Relaxed structures from a DFT study of these cases:
- interstitial H in ZrSi2 (Cmcm)
- a neutral Si vacancy in ZrSi2 (Cmcm); the lowest of the inequivalent Si sites
- H trapped at a vacancy of Si in ZrSi2 (Cmcm); the lowest of the inequivalent Si sites
- a neutral Zr vacancy in ZrSi2 (Cmcm)
- H trapped at a vacancy of Zr in ZrSi2 (Cmcm)
- H migration by the interstitial mechanism in ZrSi2 (Cmcm)

They can include metastable forms, forms that only their symmetry keeps from distorting, and reference structures, such as a clean host or a free molecule. Many lattices were held, and may come from another functional. Learned potentials proposed many of the starting structures, and made any amorphous part.

A perfect crystal (ZrSi2), loosely relaxed in PBEsol with the lattice free:
{"group": "Cmcm", "cell": {"a": 3.674, "b": 14.577, "c": 3.66}, "sites": [["Si", "4c", 0, 0.0539, 0.25], ["Si", "4c", 0, 0.2499, 0.75], ["Zr", "4c", 0, 0.3952, 0.25]]}

A perfect crystal (ZrSi2), loosely relaxed in RPBE with the lattice free:
{"group": "Cmcm", "cell": {"a": 3.721, "b": 14.903, "c": 3.696}, "sites": [["Si", "4c", 0, 0.0527, 0.25], ["Si", "4c", 0, 0.2498, 0.75], ["Zr", "4c", 0, 0.3944, 0.25]]}

A perfect crystal (ZrSi2), loosely relaxed in r2SCAN+rVV10 with the lattice free:
{"group": "Cmcm", "cell": {"a": 3.681, "b": 14.822, "c": 3.663}, "sites": [["Si", "4c", 0, 0.0518, 0.25], ["Si", "4c", 0, 0.2498, 0.75], ["Zr", "4c", 0, 0.3942, 0.25]]}

A perfect crystal (ZrSi2), loosely relaxed in r2SCAN with the lattice free:
{"group": "Cmcm", "cell": {"a": 3.688, "b": 14.867, "c": 3.666}, "sites": [["Si", "4c", 0, 0.0516, 0.25], ["Si", "4c", 0, 0.2498, 0.75], ["Zr", "4c", 0, 0.394, 0.25]]}

A supercell (1 H, 80 Si and 40 Zr atoms), relaxed in r2SCAN:
121
Lattice="-9.219 -7.4335 -7.3321 -9.219 -7.4335 7.3321 -9.219 7.4335 7.3321" pbc="T T T"
Si -11.065 -6.669 -4.582
Si -14.752 -8.197 -2.749
Si -11.064 -8.199 -2.749
Zr -12.907 -5.858 -2.749
Zr -9.22 -5.86 -2.749
Si -14.748 -3.721 -2.749
Si -11.063 -3.725 -2.749
Si -7.377 -3.724 -2.749
Si -14.749 -11.145 -0.916
Zr -16.601 -9.014 -0.919
Zr -12.909 -9.011 -0.917
Si -14.75 -6.668 -0.914
Si -11.065 -6.669 -0.915
Si -16.593 -3.706 -0.913
Si -12.906 -3.709 -0.916
Si -9.22 -3.712 -0.918
Si -5.531 -3.709 -0.917
Zr -14.749 -1.577 -0.914
Zr -11.062 -1.575 -0.913
Zr -7.378 -1.579 -0.914
Zr -3.689 -1.578 -0.914
Zr -18.439 -13.296 0.919
Si -16.593 -11.16 0.922
Si -18.436 -8.194 0.915
Si -14.753 -8.202 0.914
Si -11.065 -8.205 0.914
Zr -16.592 -5.854 0.921
Zr -12.905 -5.856 0.921
Zr -9.22 -5.863 0.916
Si -18.437 -3.723 0.919
Si -14.752 -3.722 0.914
Si -11.062 -3.728 0.909
Si -7.373 -3.726 0.912
Si -16.593 -0.771 0.92
Si -12.909 -0.759 0.919
Si -9.217 -0.761 0.919
Si -5.534 -0.769 0.92
Si -1.845 -0.771 0.92
Zr -20.281 -9.009 2.748
Zr -16.597 -9.012 2.749
Zr -12.909 -9.011 2.748
Si -14.755 -6.677 2.749
Si -12.91 -3.712 2.749
Si -9.2 -3.729 2.727
Zr -11.056 -1.574 2.748
Si -12.907 0.785 2.743
Si -9.218 0.795 2.74
Si -5.531 0.765 2.749
Si -18.439 -11.145 2.752
Si -14.75 -11.142 2.751
Si -18.438 -6.668 2.752
Si -11.064 -6.683 2.751
Si -20.282 -3.71 2.753
Si -16.595 -3.71 2.752
Si -5.53 -3.712 2.75
Zr -18.439 -1.577 2.751
Zr -14.748 -1.577 2.753
Zr -7.382 -1.58 2.754
Zr -3.69 -1.578 2.752
Si -16.594 0.763 2.751
Si -22.125 -8.2 4.583
Si -18.439 -8.202 4.583
Si -14.755 -8.207 4.583
Si -11.063 -8.214 4.583
Zr -23.971 -5.86 4.583
Zr -20.282 -5.859 4.583
Zr -16.596 -5.86 4.583
Zr -12.92 -5.873 4.583
Zr -9.212 -5.865 4.583
Si -11.075 -3.853 4.583
Si -22.126 -3.725 4.583
Si -18.439 -3.725 4.583
Si -14.759 -3.727 4.583
Si -7.372 -3.726 4.583
H -10.606 -2.268 4.583
Si -16.593 -0.769 4.583
Si -12.919 -0.724 4.583
Si -9.187 -0.694 4.583
Zr -14.751 1.578 4.583
Zr -11.062 1.586 4.583
Zr -7.369 1.588 4.583
Si -12.909 3.711 4.583
Si -9.218 3.713 4.583
Si -25.812 -6.676 6.418
Si -22.128 -6.665 6.414
Si -18.438 -6.668 6.415
Si -14.755 -6.677 6.418
Si -11.064 -6.684 6.415
Si -20.282 -3.71 6.414
Si -16.595 -3.71 6.415
Si -12.91 -3.712 6.418
Si -9.2 -3.729 6.439
Zr -18.439 -1.577 6.415
Zr -14.748 -1.577 6.413
Zr -11.056 -1.574 6.419
Si -16.594 0.763 6.415
Si -12.908 0.786 6.423
Si -9.218 0.795 6.426
Si -11.062 3.727 6.419
Zr -9.218 5.857 6.418
Zr -23.971 -5.857 8.248
Zr -20.284 -5.854 8.246
Zr -16.592 -5.854 8.246
Zr -12.905 -5.856 8.245
Si -22.128 -3.724 8.248
Si -18.437 -3.723 8.248
Si -16.593 -0.771 8.246
Si -12.909 -0.759 8.247
Si -14.752 -3.722 8.252
Si -11.062 -3.727 8.258
Zr -14.752 1.576 8.251
Zr -11.065 1.579 8.253
Si -12.909 3.71 8.251
Si -20.281 -3.706 10.08
Si -16.593 -3.706 10.08
Si -12.906 -3.709 10.082
Zr -18.438 -1.577 10.081
Zr -14.749 -1.577 10.08
Si -16.593 0.757 10.081
Si -12.909 0.768 10.085
Si -16.591 -0.773 11.915

A supercell (1 H, 80 Si and 40 Zr atoms), relaxed in r2SCAN:
121
Lattice="-9.219 -7.4335 -7.3321 -9.219 -7.4335 7.3321 -9.219 7.4335 7.3321" pbc="T T T"
Si -11.059 -6.676 -4.574
Si -14.753 -8.204 -2.743
Si -11.061 -8.204 -2.743
Zr -12.907 -5.862 -2.742
Zr -9.218 -5.858 -2.746
Si -14.75 -3.726 -2.744
Si -11.064 -3.726 -2.744
Si -7.377 -3.722 -2.747
Si -14.75 -11.144 -0.914
Zr -16.599 -9.012 -0.914
Zr -12.907 -9.011 -0.913
Si -14.754 -6.67 -0.912
Si -11.061 -6.67 -0.912
Si -16.595 -3.709 -0.911
Si -12.908 -3.711 -0.912
Si -9.22 -3.709 -0.911
Si -5.534 -3.704 -0.913
Zr -14.75 -1.575 -0.911
Zr -11.065 -1.575 -0.911
Zr -7.379 -1.576 -0.913
Zr -3.688 -1.578 -0.913
Zr -18.442 -13.293 0.918
Si -16.597 -11.159 0.918
Si -18.443 -8.199 0.92
Si -14.754 -8.204 0.917
Si -11.061 -8.204 0.917
Zr -16.598 -5.856 0.92
Zr -12.907 -5.862 0.918
Zr -9.217 -5.856 0.92
Si -18.439 -3.721 0.918
Si -14.751 -3.726 0.919
Si -11.064 -3.726 0.919
Si -7.376 -3.721 0.918
Si -16.591 -0.769 0.923
Si -12.908 -0.761 0.924
Si -9.224 -0.769 0.923
Si -5.534 -0.776 0.923
Si -1.842 -0.776 0.923
Zr -12.907 -9.014 2.748
Si -14.755 -6.675 2.75
Si -11.059 -6.675 2.75
Si -16.598 -3.712 2.748
Si -12.908 -3.713 2.748
Si -9.217 -3.712 2.748
Si -12.907 0.806 2.733
Si -18.437 -11.145 2.758
Si -14.753 -11.141 2.752
Zr -20.288 -9.013 2.751
Zr -16.598 -9.012 2.751
Si -18.441 -6.67 2.753
Si -20.281 -3.709 2.753
Si -5.533 -3.709 2.753
Zr -18.436 -1.578 2.756
Zr -14.745 -1.578 2.762
Zr -11.07 -1.578 2.762
Zr -7.378 -1.578 2.756
Zr -3.688 -1.577 2.756
Si -16.594 0.766 2.752
Si -9.221 0.766 2.752
Si -5.536 0.757 2.758
Si -22.127 -8.201 4.585
Si -18.444 -8.204 4.584
Si -14.752 -8.208 4.583
Si -11.062 -8.208 4.583
Zr -23.971 -5.859 4.587
Zr -20.282 -5.858 4.587
Zr -16.596 -5.864 4.586
Zr -12.908 -5.868 4.573
Zr -9.219 -5.864 4.586
Si -22.127 -3.725 4.588
Si -18.441 -3.727 4.587
Si -14.774 -3.746 4.566
Si -11.042 -3.746 4.566
Si -7.374 -3.727 4.587
Si -16.594 -0.765 4.587
Si -9.221 -0.765 4.587
Si -12.907 -0.688 4.568
Zr -14.753 1.585 4.583
Zr -11.062 1.585 4.583
Zr -7.378 1.576 4.586
Si -12.908 3.713 4.583
Si -9.218 3.711 4.585
H -12.907 -2.309 5.975
Si -25.815 -6.673 6.419
Si -22.127 -6.669 6.418
Si -18.438 -6.673 6.419
Si -14.749 -6.682 6.419
Si -11.066 -6.682 6.419
Si -12.908 -3.869 6.431
Si -20.284 -3.71 6.418
Si -16.605 -3.717 6.419
Si -9.21 -3.717 6.419
Zr -18.434 -1.579 6.418
Zr -14.751 -1.586 6.413
Zr -11.063 -1.586 6.413
Si -16.594 0.762 6.42
Si -12.907 0.801 6.422
Si -9.221 0.762 6.42
Si -11.062 3.729 6.419
Zr -9.217 5.858 6.419
Zr -23.974 -5.856 8.246
Zr -20.279 -5.856 8.246
Si -22.127 -3.725 8.248
Zr -16.592 -5.86 8.251
Zr -12.907 -5.882 8.273
Si -18.437 -3.726 8.25
Si -14.751 -3.731 8.257
Si -11.064 -3.73 8.256
Si -16.591 -0.765 8.252
Si -12.907 -0.724 8.258
Zr -14.753 1.585 8.255
Zr -11.062 1.585 8.256
Si -12.908 3.713 8.255
Si -20.28 -3.708 10.084
Si -16.597 -3.711 10.09
Si -12.907 -3.716 10.093
Zr -18.435 -1.578 10.083
Zr -14.746 -1.58 10.083
Si -16.593 0.763 10.085
Si -12.908 0.78 10.092
Si -16.59 -0.771 11.917

A supercell (1 H, 80 Si and 40 Zr atoms), relaxed in r2SCAN:
121
Lattice="-9.219 -7.4335 -7.3321 -9.219 -7.4335 7.3321 -9.219 7.4335 7.3321" pbc="T T T"
Si -11.064 -6.67 -4.582
Si -14.751 -8.197 -2.753
Zr -12.908 -5.859 -2.752
Si -14.753 -3.723 -2.756
Si -11.064 -8.201 -2.749
Zr -9.219 -5.857 -2.745
Si -11.063 -3.725 -2.748
Si -7.375 -3.724 -2.745
Si -14.744 -11.143 -0.913
Zr -16.587 -9.008 -0.911
Zr -12.907 -9.01 -0.918
Si -14.754 -6.67 -0.921
Si -11.062 -6.67 -0.917
Si -16.613 -3.709 -0.935
Si -12.912 -3.71 -0.931
Si -9.218 -3.709 -0.916
Si -5.534 -3.709 -0.915
Zr -14.756 -1.575 -0.924
Zr -11.064 -1.577 -0.914
Zr -7.377 -1.576 -0.916
Zr -3.688 -1.576 -0.912
Zr -18.434 -13.293 0.926
Si -16.575 -11.155 0.937
Si -18.435 -8.197 0.922
Si -14.749 -8.2 0.917
Si -11.064 -8.209 0.911
Zr -16.6 -5.861 0.914
Zr -12.917 -5.862 0.898
Zr -9.223 -5.854 0.923
Si -18.444 -3.724 0.916
Si -14.806 -3.73 0.866
Si -11.066 -3.722 0.92
Si -7.373 -3.723 0.916
Si -16.598 -0.766 0.917
Si -12.911 -0.759 0.916
Si -9.222 -0.764 0.919
Si -5.533 -0.765 0.918
Si -1.845 -0.767 0.919
Si -13.018 -3.657 2.578
Si -14.749 -6.668 2.748
Si -11.06 -6.701 2.748
Si -16.605 -3.712 2.748
Zr -18.44 -1.576 2.75
Zr -14.761 -1.573 2.749
Zr -11.058 -1.567 2.747
Si -9.219 0.768 2.748
Si -5.531 0.769 2.747
Si -18.434 -11.143 2.757
Si -14.744 -11.143 2.758
Zr -20.28 -9.01 2.752
Zr -16.591 -9.009 2.754
Zr -12.907 -9.012 2.751
Si -18.438 -6.666 2.753
Si -20.284 -3.71 2.75
Si -9.226 -3.708 2.755
Si -5.531 -3.71 2.752
Zr -7.378 -1.576 2.753
Zr -3.688 -1.577 2.75
Si -16.596 0.766 2.752
Si -12.907 0.767 2.752
H -11.997 -4.394 3.665
Si -22.126 -8.199 4.583
Si -18.44 -8.198 4.586
Si -14.75 -8.197 4.584
Si -11.062 -8.212 4.589
Zr -23.968 -5.859 4.584
Zr -20.281 -5.857 4.584
Zr -16.594 -5.856 4.584
Zr -9.204 -5.863 4.595
Zr -12.896 -5.847 4.579
Si -22.124 -3.724 4.584
Si -18.439 -3.724 4.584
Si -14.75 -3.716 4.58
Si -7.362 -3.723 4.586
Si -16.598 -0.761 4.586
Si -12.907 -0.763 4.586
Si -9.217 -0.758 4.585
Zr -14.751 1.576 4.588
Zr -11.064 1.576 4.584
Zr -7.377 1.576 4.579
Si -12.905 3.71 4.587
Si -9.226 3.71 4.577
Si -10.891 -3.669 4.694
Si -25.809 -6.671 6.42
Si -22.125 -6.666 6.415
Si -18.437 -6.667 6.416
Si -14.751 -6.664 6.417
Si -11.059 -6.672 6.418
Si -20.282 -3.71 6.417
Si -16.593 -3.707 6.417
Si -12.901 -3.701 6.413
Zr -18.437 -1.577 6.415
Zr -14.753 -1.572 6.417
Zr -11.06 -1.569 6.43
Si -16.598 0.771 6.42
Si -12.909 0.769 6.418
Si -9.22 0.768 6.417
Si -11.064 3.722 6.415
Zr -9.222 5.856 6.416
Si -9.169 -3.715 6.473
Zr -20.282 -5.857 8.25
Zr -16.595 -5.855 8.248
Zr -12.906 -5.857 8.247
Si -18.438 -3.722 8.247
Si -14.75 -3.722 8.247
Si -16.595 -0.766 8.247
Si -12.909 3.71 8.249
Zr -23.968 -5.858 8.252
Si -22.124 -3.724 8.25
Si -11.06 -3.725 8.259
Si -12.909 -0.762 8.251
Zr -14.752 1.577 8.252
Zr -11.063 1.576 8.25
Si -20.282 -3.71 10.082
Si -16.594 -3.71 10.078
Si -12.907 -3.709 10.08
Zr -18.439 -1.577 10.081
Zr -14.752 -1.575 10.081
Si -16.594 0.762 10.083
Si -12.907 0.768 10.084
Si -16.594 -0.768 11.915

A supercell (79 Si and 40 Zr atoms), relaxed in r2SCAN:
119
Lattice="-9.219 -7.4335 -7.3321 -9.219 -7.4335 7.3321 -9.219 7.4335 7.3321" pbc="T T T"
Si -11.063 -6.924 -4.761
Si -11.063 -8.157 -2.759
Zr -12.887 -5.871 -2.771
Zr -9.239 -5.871 -2.771
Si -14.743 -3.723 -2.75
Si -11.063 -3.725 -2.761
Si -7.383 -3.723 -2.75
Si -14.752 -8.213 -2.746
Si -14.753 -11.143 -0.913
Zr -16.596 -9.002 -0.914
Zr -12.901 -9.004 -0.916
Si -14.743 -6.659 -0.926
Si -11.063 -6.664 -0.91
Si -16.603 -3.701 -0.918
Si -12.907 -3.714 -0.925
Si -9.219 -3.714 -0.925
Si -5.523 -3.702 -0.918
Zr -14.754 -1.57 -0.912
Zr -11.063 -1.573 -0.917
Zr -7.372 -1.57 -0.912
Zr -3.704 -1.562 -0.949
Zr -18.42 -13.284 0.916
Si -16.602 -11.16 0.916
Si -18.439 -8.198 0.916
Si -14.754 -8.187 0.916
Si -11.063 -8.193 0.916
Zr -16.591 -5.857 0.916
Zr -12.905 -5.859 0.916
Zr -9.221 -5.859 0.916
Si -18.463 -3.677 0.916
Si -14.75 -3.721 0.916
Si -11.063 -3.721 0.916
Si -7.376 -3.721 0.916
Si -16.639 -0.756 0.916
Si -12.909 -0.765 0.916
Si -9.217 -0.764 0.916
Si -5.487 -0.756 0.916
Si -18.447 -11.149 2.748
Si -14.754 -11.143 2.745
Zr -20.282 -8.996 2.749
Zr -16.596 -9.002 2.746
Zr -12.901 -9.004 2.749
Si -18.438 -6.657 2.748
Si -11.063 -6.664 2.743
Si -20.282 -3.679 2.74
Zr -14.754 -1.57 2.744
Zr -11.063 -1.573 2.75
Zr -7.373 -1.57 2.744
Si -14.743 -6.659 2.758
Si -16.603 -3.701 2.75
Si -12.907 -3.714 2.758
Si -9.219 -3.714 2.758
Si -5.523 -3.701 2.75
Zr -18.422 -1.562 2.781
Zr -3.704 -1.563 2.781
Si -16.592 0.766 2.758
Si -12.907 0.767 2.751
Si -9.219 0.767 2.751
Si -5.534 0.766 2.758
Si -22.126 -8.199 4.58
Si -18.438 -8.199 4.58
Si -14.752 -8.213 4.579
Si -11.063 -8.157 4.591
Zr -23.969 -5.857 4.583
Zr -20.282 -5.859 4.585
Zr -16.595 -5.857 4.583
Zr -12.887 -5.871 4.604
Zr -9.239 -5.872 4.604
Si -22.125 -3.716 4.576
Si -18.44 -3.716 4.576
Si -14.743 -3.723 4.583
Si -11.063 -3.725 4.594
Si -7.383 -3.723 4.583
Si -16.593 -0.779 4.586
Si -12.907 -0.766 4.585
Si -9.219 -0.765 4.585
Zr -14.75 1.576 4.582
Zr -11.063 1.574 4.579
Zr -7.376 1.577 4.582
Si -12.906 3.717 4.588
Si -9.221 3.717 4.588
Si -25.811 -6.667 6.406
Si -22.126 -6.666 6.414
Si -18.438 -6.666 6.414
Si -14.753 -6.668 6.406
Si -20.282 -3.709 6.415
Si -16.592 -3.709 6.419
Si -12.898 -3.716 6.417
Si -9.228 -3.716 6.417
Zr -18.443 -1.571 6.416
Zr -14.749 -1.569 6.419
Zr -11.063 -1.563 6.415
Si -16.602 0.775 6.406
Si -12.907 0.776 6.417
Si -9.219 0.777 6.417
Si -11.063 3.754 6.424
Zr -9.203 5.871 6.383
Si -11.063 -6.924 6.592
Zr -23.971 -5.863 8.248
Zr -20.282 -5.862 8.248
Zr -16.593 -5.863 8.248
Zr -12.925 -5.851 8.249
Si -22.126 -3.723 8.248
Si -18.438 -3.723 8.248
Si -14.744 -3.726 8.248
Si -11.063 -3.725 8.248
Si -16.591 -0.754 8.248
Si -12.906 -0.765 8.248
Zr -14.754 1.577 8.249
Zr -11.063 1.583 8.248
Si -12.882 3.756 8.248
Si -20.282 -3.709 10.082
Si -16.591 -3.709 10.077
Si -12.898 -3.716 10.08
Zr -18.443 -1.571 10.081
Zr -14.749 -1.569 10.078
Si -16.602 0.775 10.091
Si -12.907 0.776 10.08
Si -16.593 -0.779 11.911

A supercell (1 H, 79 Si and 40 Zr atoms), relaxed in r2SCAN:
120
Lattice="-9.219 -7.4335 -7.3321 -9.219 -7.4335 7.3321 -9.219 7.4335 7.3321" pbc="T T T"
Si -11.081 -6.866 -4.719
Si -11.06 -8.167 -2.771
Zr -12.888 -5.871 -2.764
Zr -9.242 -5.87 -2.773
Si -14.744 -3.727 -2.751
Si -11.062 -3.726 -2.758
Si -7.383 -3.725 -2.75
Si -14.748 -8.219 -2.749
Si -14.751 -11.144 -0.914
Zr -16.594 -9.005 -0.915
Zr -12.897 -9.009 -0.918
Si -14.739 -6.67 -0.926
Si -11.058 -6.675 -0.912
Si -16.605 -3.711 -0.91
Si -12.905 -3.719 -0.922
Si -9.219 -3.715 -0.923
Si -5.524 -3.706 -0.917
Zr -14.749 -1.578 -0.917
Zr -11.063 -1.576 -0.916
Zr -7.371 -1.574 -0.91
Zr -3.701 -1.568 -0.945
Zr -18.416 -13.268 0.917
Si -16.605 -11.161 0.917
Si -18.438 -8.207 0.917
Si -14.748 -8.199 0.917
Si -11.059 -8.198 0.917
Zr -16.585 -5.877 0.917
Zr -12.903 -5.864 0.917
Zr -9.222 -5.859 0.917
Si -18.433 -3.754 0.917
Si -14.746 -3.729 0.917
Si -11.061 -3.724 0.917
Si -7.377 -3.725 0.917
H -19.387 -1.219 0.918
Si -16.578 -0.756 0.917
Si -12.905 -0.767 0.917
Si -9.217 -0.764 0.917
Si -5.484 -0.757 0.917
Si -18.446 -11.146 2.749
Si -14.751 -11.144 2.748
Zr -20.286 -9 2.75
Zr -16.594 -9.005 2.749
Si -18.436 -6.667 2.748
Si -11.058 -6.675 2.746
Si -20.291 -3.7 2.736
Si -16.605 -3.711 2.744
Zr -18.455 -1.576 2.688
Zr -11.062 -1.576 2.75
Zr -7.371 -1.574 2.744
Si -16.594 0.775 2.746
Zr -12.897 -9.009 2.752
Si -14.739 -6.67 2.76
Si -12.905 -3.719 2.756
Si -9.219 -3.715 2.757
Si -5.524 -3.706 2.751
Zr -14.749 -1.578 2.75
Zr -3.702 -1.568 2.779
Si -12.905 0.764 2.753
Si -9.219 0.766 2.752
Si -5.532 0.764 2.759
Si -22.127 -8.202 4.58
Si -18.436 -8.204 4.582
Si -14.748 -8.219 4.583
Si -11.06 -8.167 4.604
Zr -23.972 -5.862 4.583
Zr -20.28 -5.861 4.581
Zr -16.594 -5.86 4.582
Zr -12.888 -5.871 4.598
Zr -9.242 -5.87 4.607
Si -22.128 -3.721 4.577
Si -18.443 -3.717 4.569
Si -14.744 -3.727 4.585
Si -11.062 -3.726 4.592
Si -7.383 -3.725 4.584
Si -16.605 -0.764 4.569
Si -12.908 -0.769 4.586
Si -9.217 -0.771 4.584
Zr -14.753 1.572 4.583
Zr -11.061 1.572 4.585
Zr -7.375 1.573 4.584
Si -12.909 3.713 4.589
Si -9.224 3.717 4.597
Si -25.813 -6.658 6.42
Si -22.124 -6.67 6.414
Si -18.438 -6.668 6.414
Si -14.751 -6.669 6.407
Si -20.281 -3.712 6.413
Si -16.597 -3.711 6.415
Si -12.903 -3.716 6.418
Si -9.227 -3.712 6.417
Zr -18.446 -1.572 6.406
Zr -14.757 -1.571 6.413
Zr -11.067 -1.567 6.416
Si -16.604 0.774 6.407
Si -12.912 0.771 6.417
Si -9.217 0.766 6.418
Si -11.072 3.733 6.43
Zr -9.236 5.857 6.477
Si -11.081 -6.867 6.552
Zr -23.962 -5.857 8.249
Zr -20.281 -5.862 8.249
Zr -16.591 -5.86 8.249
Zr -12.918 -5.856 8.249
Si -22.124 -3.723 8.249
Si -18.44 -3.722 8.249
Si -14.748 -3.723 8.249
Si -11.065 -3.721 8.249
Si -16.602 -0.756 8.249
Si -12.915 -0.772 8.249
Zr -14.759 1.573 8.249
Zr -11.068 1.565 8.249
Si -12.896 3.746 8.249
Si -20.281 -3.712 10.086
Si -16.597 -3.711 10.083
Si -12.903 -3.716 10.08
Zr -18.446 -1.572 10.092
Zr -14.757 -1.571 10.085
Si -16.604 0.774 10.091
Si -12.912 0.771 10.082
Si -16.605 -0.764 11.929

A supercell (1 H, 79 Si and 40 Zr atoms), relaxed in r2SCAN:
120
Lattice="-9.219 -7.4335 -7.3321 -9.219 -7.4335 7.3321 -9.219 7.4335 7.3321" pbc="T T T"
Si -11.1 -6.861 -4.706
Si -11.058 -8.17 -2.766
Zr -12.89 -5.87 -2.758
Zr -9.241 -5.873 -2.776
Si -14.742 -3.724 -2.752
Si -11.062 -3.727 -2.759
Si -7.381 -3.727 -2.751
Si -14.75 -8.216 -2.745
Zr -3.705 -1.566 -0.952
Si -14.75 -11.145 -0.913
Zr -16.595 -9.011 -0.912
Zr -12.897 -9.008 -0.916
Si -14.743 -6.668 -0.923
Si -11.057 -6.672 -0.912
Si -16.601 -3.703 -0.914
Si -12.9 -3.717 -0.922
Si -9.216 -3.716 -0.925
Si -5.523 -3.705 -0.917
Zr -14.733 -1.575 -0.923
Zr -11.058 -1.574 -0.918
Zr -7.371 -1.573 -0.912
Zr -18.44 -13.313 0.917
Si -16.606 -11.173 0.917
Si -18.436 -8.202 0.917
Si -14.751 -8.196 0.917
Si -11.057 -8.195 0.917
Zr -16.587 -5.861 0.917
Zr -12.902 -5.86 0.917
Zr -9.219 -5.858 0.917
Si -18.446 -3.71 0.917
Si -14.744 -3.723 0.917
Si -11.058 -3.723 0.917
Si -7.375 -3.724 0.917
Si -16.535 -0.771 0.917
Si -12.895 -0.763 0.917
Si -9.214 -0.764 0.917
Si -5.485 -0.756 0.917
H -19.122 -0.673 0.916
Si -18.445 -11.159 2.742
Si -14.75 -11.145 2.747
Zr -20.281 -9.004 2.747
Zr -16.595 -9.011 2.745
Si -18.434 -6.664 2.747
Si -11.057 -6.672 2.746
Si -20.285 -3.682 2.729
Si -16.601 -3.703 2.748
Zr -7.371 -1.573 2.746
Zr -18.43 -1.547 2.705
Si -16.587 0.763 2.744
Zr -12.897 -9.008 2.75
Si -14.743 -6.667 2.757
Si -12.9 -3.717 2.756
Si -9.216 -3.716 2.758
Si -5.523 -3.705 2.751
Zr -14.733 -1.575 2.757
Zr -11.058 -1.574 2.751
Zr -3.705 -1.566 2.785
Si -12.899 0.766 2.754
Si -9.216 0.766 2.753
Si -5.533 0.765 2.76
Si -22.118 -8.198 4.576
Si -18.434 -8.202 4.58
Si -14.75 -8.216 4.579
Si -11.057 -8.169 4.6
Zr -23.97 -5.861 4.584
Zr -20.276 -5.856 4.58
Zr -16.594 -5.856 4.58
Zr -12.89 -5.87 4.592
Zr -9.241 -5.873 4.609
Si -22.126 -3.719 4.578
Si -18.443 -3.713 4.566
Si -14.742 -3.724 4.586
Si -11.062 -3.727 4.592
Si -7.381 -3.727 4.585
Si -16.599 -0.777 4.571
Si -12.899 -0.765 4.59
Si -9.215 -0.769 4.586
Zr -14.751 1.572 4.582
Zr -11.057 1.577 4.586
Zr -7.375 1.577 4.586
Si -12.907 3.714 4.588
Si -9.224 3.72 4.6
Si -25.806 -6.67 6.422
Si -22.118 -6.667 6.412
Si -18.435 -6.667 6.413
Si -14.752 -6.669 6.406
Si -20.279 -3.71 6.411
Si -16.593 -3.71 6.416
Si -12.902 -3.717 6.418
Si -9.226 -3.725 6.424
Zr -18.442 -1.573 6.408
Zr -14.752 -1.57 6.416
Zr -11.062 -1.57 6.419
Si -16.603 0.77 6.403
Si -12.907 0.777 6.419
Si -9.215 0.77 6.419
Si -11.066 3.752 6.436
Si -11.1 -6.861 6.54
Zr -9.211 5.886 6.461
Zr -23.953 -5.86 8.249
Zr -20.276 -5.861 8.249
Zr -16.59 -5.861 8.249
Zr -12.919 -5.855 8.249
Si -22.122 -3.723 8.249
Si -18.436 -3.721 8.249
Si -14.745 -3.723 8.249
Si -11.063 -3.728 8.249
Si -16.598 -0.757 8.249
Si -12.909 -0.766 8.249
Zr -14.757 1.575 8.249
Zr -11.063 1.578 8.249
Si -12.891 3.753 8.249
Si -20.279 -3.71 10.086
Si -16.593 -3.71 10.082
Si -12.902 -3.717 10.08
Zr -18.442 -1.573 10.09
Zr -14.752 -1.57 10.082
Si -16.603 0.77 10.095
Si -12.907 0.777 10.079
Si -16.599 -0.777 11.927
